Relaxed surfaces of WTi3Sc4N8 (Pmmn)

Miller indices refer to the conventional cell with roughly a = 3.0 Å, b = 20.6 Å, c = 5.3 Å. A slab's termination, or an adsorbate's site, needn't be the most stable one. Unless it was free, the lattice is the bulk crystal's, which may come from another functional.

A (001) slab (32 N, 16 Sc, 12 Ti and 4 W atoms), relaxed in r2SCAN:
64
Lattice="3.0377 0 0 0 20.5764 0 0 0 29.8198" pbc="T T F"
Ti 0.759 5.144 7.845
N 2.278 3.838 8.412
N 2.278 6.451 8.412
Sc 0.759 2.514 9.268
Sc 0.759 7.774 9.268
N 2.278 1.224 10.155
W 2.278 5.144 10.178
N 2.278 9.065 10.155
N 0.759 3.851 11.005
N 0.759 6.438 11.005
Ti 0.759 0.111 11.127
Ti 0.759 10.178 11.127
N 2.278 11.468 11.772
N 2.278 19.397 11.772
Sc 2.278 2.608 11.926
Sc 2.278 7.68 11.926
N 0.759 1.224 12.724
N 0.759 9.064 12.724
Sc 0.759 12.766 12.656
Sc 0.759 18.098 12.656
Ti 0.759 5.144 12.826
N 2.278 14.147 13.535
N 2.278 16.717 13.535
Ti 2.278 0.014 13.673
N 2.278 3.873 13.693
N 2.278 6.415 13.693
Ti 2.278 10.275 13.673
N 0.759 11.536 14.401
W 0.759 15.432 14.375
N 0.759 19.329 14.401
Sc 0.759 2.535 14.536
Sc 0.759 7.753 14.536
Sc 2.278 12.823 15.284
Sc 2.278 18.042 15.284
N 2.278 1.248 15.419
W 2.278 5.144 15.445
N 2.278 9.041 15.419
Ti 0.759 10.302 16.147
N 0.759 14.161 16.127
N 0.759 16.703 16.127
Ti 0.759 20.563 16.147
N 0.759 3.859 16.285
N 0.759 6.429 16.285
Ti 2.278 15.432 16.994
N 2.278 11.512 17.096
N 2.278 19.352 17.096
Sc 2.278 2.478 17.164
Sc 2.278 7.81 17.164
Sc 0.759 12.896 17.894
Sc 0.759 17.968 17.894
N 0.759 1.179 18.047
N 0.759 9.109 18.047
Ti 2.278 10.399 18.693
Ti 2.278 20.466 18.693
N 2.278 14.139 18.815
N 2.278 16.726 18.815
W 0.759 15.432 19.642
N 0.759 11.512 19.665
N 0.759 19.353 19.665
Sc 2.278 12.802 20.552
Sc 2.278 18.063 20.552
N 0.759 14.126 21.408
N 0.759 16.739 21.408
Ti 2.278 15.432 21.975

A (001) slab (32 N, 16 Sc, 12 Ti and 4 W atoms), relaxed in r2SCAN:
64
Lattice="3.0377 0 0 0 20.5764 0 0 0 29.8642" pbc="T T F"
W 2.278 5.144 7.831
N 0.759 3.845 8.421
N 0.759 6.444 8.421
Sc 2.278 2.551 9.303
Sc 2.278 7.737 9.303
N 0.759 1.231 10.165
N 0.759 9.057 10.165
Ti 0.759 5.144 10.257
Ti 2.278 0.105 11.146
N 2.278 3.855 11.065
N 2.278 6.434 11.065
Ti 2.278 10.183 11.146
N 0.759 11.44 11.777
N 0.759 19.424 11.777
Sc 0.759 2.583 11.937
Sc 0.759 7.705 11.937
Sc 2.278 12.793 12.673
Sc 2.278 18.072 12.673
N 2.278 1.219 12.753
W 2.278 5.144 12.837
N 2.278 9.069 12.753
N 0.759 14.088 13.529
N 0.759 16.777 13.529
Ti 0.759 0.013 13.69
N 0.759 3.88 13.7
N 0.759 6.409 13.7
Ti 0.759 10.275 13.69
Ti 2.278 15.432 14.335
N 2.278 11.534 14.427
N 2.278 19.33 14.427
Sc 2.278 2.554 14.588
Sc 2.278 7.734 14.588
Sc 0.759 12.842 15.276
Sc 0.759 18.023 15.276
N 0.759 1.246 15.437
N 0.759 9.042 15.437
Ti 0.759 5.144 15.53
Ti 2.278 10.301 16.174
N 2.278 14.168 16.164
N 2.278 16.697 16.164
Ti 2.278 20.564 16.174
N 2.278 3.8 16.335
N 2.278 6.488 16.335
W 0.759 15.432 17.027
N 0.759 11.507 17.112
N 0.759 19.358 17.112
Sc 0.759 2.505 17.192
Sc 0.759 7.783 17.192
Sc 2.278 12.871 17.928
Sc 2.278 17.993 17.928
N 2.278 1.152 18.087
N 2.278 9.136 18.087
Ti 0.759 10.394 18.718
Ti 0.759 20.471 18.718
N 0.759 14.143 18.799
N 0.759 16.722 18.799
Ti 2.278 15.432 19.607
N 2.278 11.519 19.7
N 2.278 19.346 19.7
Sc 0.759 12.839 20.562
Sc 0.759 18.025 20.562
N 2.278 14.133 21.443
N 2.278 16.732 21.443
W 0.759 15.432 22.033

A (101) slab (64 N, 32 Sc, 24 Ti and 8 W atoms), relaxed in r2SCAN:
128
Lattice="6.0798 0 0 0 20.5764 0 0 0 29.8121" pbc="T T F"
Ti 3.797 5.144 7.823
W 0.795 5.144 7.874
N 2.28 3.821 8.373
N 5.328 3.852 8.435
N 5.328 6.437 8.435
N 2.28 6.467 8.373
Sc 0.767 2.526 9.259
Sc 3.793 2.546 9.276
Sc 3.793 7.742 9.276
Sc 0.767 7.762 9.259
N 5.318 1.22 10.145
N 5.318 9.068 10.145
N 2.285 1.223 10.152
Ti 2.299 5.144 10.225
W 5.306 5.144 10.214
N 2.285 9.065 10.152
N 0.761 3.844 11.017
N 3.801 3.858 11.043
N 0.761 6.444 11.017
N 3.801 6.43 11.043
Ti 0.761 0.103 11.121
Ti 3.802 0.113 11.119
Ti 0.761 10.185 11.121
Ti 3.802 10.175 11.119
N 2.278 11.457 11.763
N 5.326 11.455 11.764
N 2.278 19.407 11.763
N 5.326 19.41 11.764
Sc 2.269 2.6 11.91
Sc 5.331 2.593 11.913
Sc 2.269 7.689 11.91
Sc 5.331 7.695 11.913
Sc 3.802 12.772 12.644
Sc 3.802 18.093 12.644
N 0.765 1.217 12.722
N 3.799 1.22 12.721
N 0.765 9.072 12.722
N 3.799 9.068 12.721
Sc 0.762 12.788 12.662
Sc 0.762 18.077 12.662
Ti 0.762 5.144 12.832
W 3.817 5.144 12.835
N 2.314 14.118 13.521
N 5.287 14.121 13.524
N 2.314 16.747 13.521
N 5.287 16.744 13.524
Ti 2.282 0.01 13.664
Ti 5.324 0.011 13.667
N 2.295 3.878 13.691
N 5.315 3.869 13.68
N 2.295 6.411 13.691
N 5.315 6.42 13.68
Ti 2.282 10.278 13.664
Ti 5.324 10.278 13.667
Ti 0.759 15.432 14.341
W 3.798 15.432 14.349
N 0.76 11.536 14.399
N 3.808 11.534 14.4
N 0.76 19.329 14.399
N 3.808 19.331 14.4
Sc 0.761 2.547 14.537
Sc 3.806 2.533 14.546
Sc 0.761 7.741 14.537
Sc 3.806 7.756 14.546
Sc 2.282 12.821 15.266
Sc 5.327 12.835 15.275
Sc 2.282 18.044 15.266
Sc 5.327 18.029 15.275
N 2.281 1.245 15.412
N 5.329 1.247 15.413
N 2.281 9.043 15.412
N 5.329 9.041 15.413
W 2.291 5.144 15.463
Ti 5.33 5.144 15.471
Ti 0.765 10.299 16.145
Ti 3.807 10.298 16.148
N 0.774 14.157 16.132
N 3.794 14.166 16.121
N 0.774 16.708 16.132
N 3.794 16.699 16.121
Ti 0.765 20.566 16.145
Ti 3.807 20.566 16.148
N 0.802 3.833 16.288
N 3.775 3.829 16.291
N 0.802 6.456 16.288
N 3.775 6.459 16.291
W 2.272 15.432 16.977
Ti 5.327 15.432 16.98
N 2.289 11.508 17.091
N 5.324 11.505 17.091
N 2.289 19.357 17.091
N 5.324 19.36 17.091
Sc 2.287 2.484 17.168
Sc 5.327 2.499 17.15
Sc 2.287 7.805 17.168
Sc 5.327 7.789 17.15
Sc 0.758 12.881 17.899
Sc 3.819 12.888 17.902
Sc 0.758 17.984 17.899
Sc 3.819 17.977 17.902
N 0.763 1.167 18.048
N 3.81 1.169 18.049
N 0.763 9.122 18.048
N 3.81 9.119 18.049
Ti 2.287 10.401 18.693
Ti 5.328 10.391 18.691
Ti 2.287 20.464 18.693
Ti 5.328 20.473 18.691
N 2.288 14.146 18.769
N 5.328 14.132 18.795
N 2.288 16.718 18.769
N 5.328 16.733 18.795
W 0.783 15.432 19.598
Ti 3.79 15.432 19.587
N 0.771 11.508 19.668
N 3.804 11.512 19.66
N 0.771 19.356 19.668
N 3.804 19.353 19.66
Sc 2.296 12.835 20.536
Sc 2.296 18.03 20.536
Sc 5.322 12.815 20.553
Sc 5.322 18.05 20.553
N 0.761 14.14 21.377
N 3.809 14.109 21.439
N 0.761 16.725 21.377
N 3.809 16.755 21.439
W 5.294 15.432 21.938
Ti 2.291 15.432 21.99

A (011) slab (32 N, 16 Sc, 12 Ti and 4 W atoms), relaxed in r2SCAN:
64
Lattice="3.0377 0 0 0 21.2397 0 0 0 27.2004" pbc="T T F"
Sc 2.278 1.807 7.555
Ti 0.759 4.575 7.982
N 2.278 5.967 8.223
N 0.759 0.784 8.628
Sc 0.759 7.451 8.741
N 2.278 3.481 8.927
N 2.278 8.918 9.284
Ti 2.278 21.153 9.874
Ti 0.759 10.222 9.952
Sc 0.759 2.466 10.099
W 2.278 5.149 10.305
N 2.278 11.617 10.27
N 0.759 6.598 10.758
Sc 0.759 13.102 10.797
N 0.759 20.116 10.797
N 2.278 17.023 10.894
N 2.278 1.357 11.223
N 2.278 14.579 11.337
Sc 2.278 8.008 11.356
N 0.759 4.143 11.494
N 0.759 9.55 11.777
W 0.759 16.112 11.825
Sc 2.278 18.854 11.783
Ti 0.759 0.361 12.368
Ti 2.278 10.951 12.401
Sc 2.278 3.079 12.723
N 0.759 12.334 12.803
Ti 0.759 5.782 12.871
N 0.759 17.803 13.126
Sc 2.278 13.818 13.333
N 2.278 7.237 13.376
N 2.278 20.587 13.4
N 0.759 1.959 13.8
N 0.759 15.308 13.824
Sc 0.759 8.728 13.867
N 2.278 4.743 14.074
Ti 2.278 16.763 14.33
N 2.278 10.212 14.398
Sc 0.759 19.467 14.478
Ti 2.278 0.945 14.833
Ti 0.759 11.595 14.799
Sc 0.759 3.692 15.417
W 2.278 6.434 15.376
N 2.278 12.996 15.423
N 2.278 18.403 15.706
Sc 0.759 14.538 15.844
N 0.759 7.967 15.864
N 0.759 21.188 15.977
N 0.759 5.522 16.306
N 2.278 2.429 16.404
Sc 2.278 9.444 16.404
N 2.278 15.948 16.442
N 0.759 10.929 16.931
W 0.759 17.396 16.895
Sc 2.278 20.079 17.101
Ti 2.278 12.324 17.248
Ti 0.759 1.392 17.326
N 0.759 13.628 17.916
N 0.759 19.064 18.274
Sc 2.278 15.095 18.459
N 2.278 0.522 18.572
N 0.759 16.578 18.977
Ti 2.278 17.971 19.218
Sc 0.759 20.738 19.646
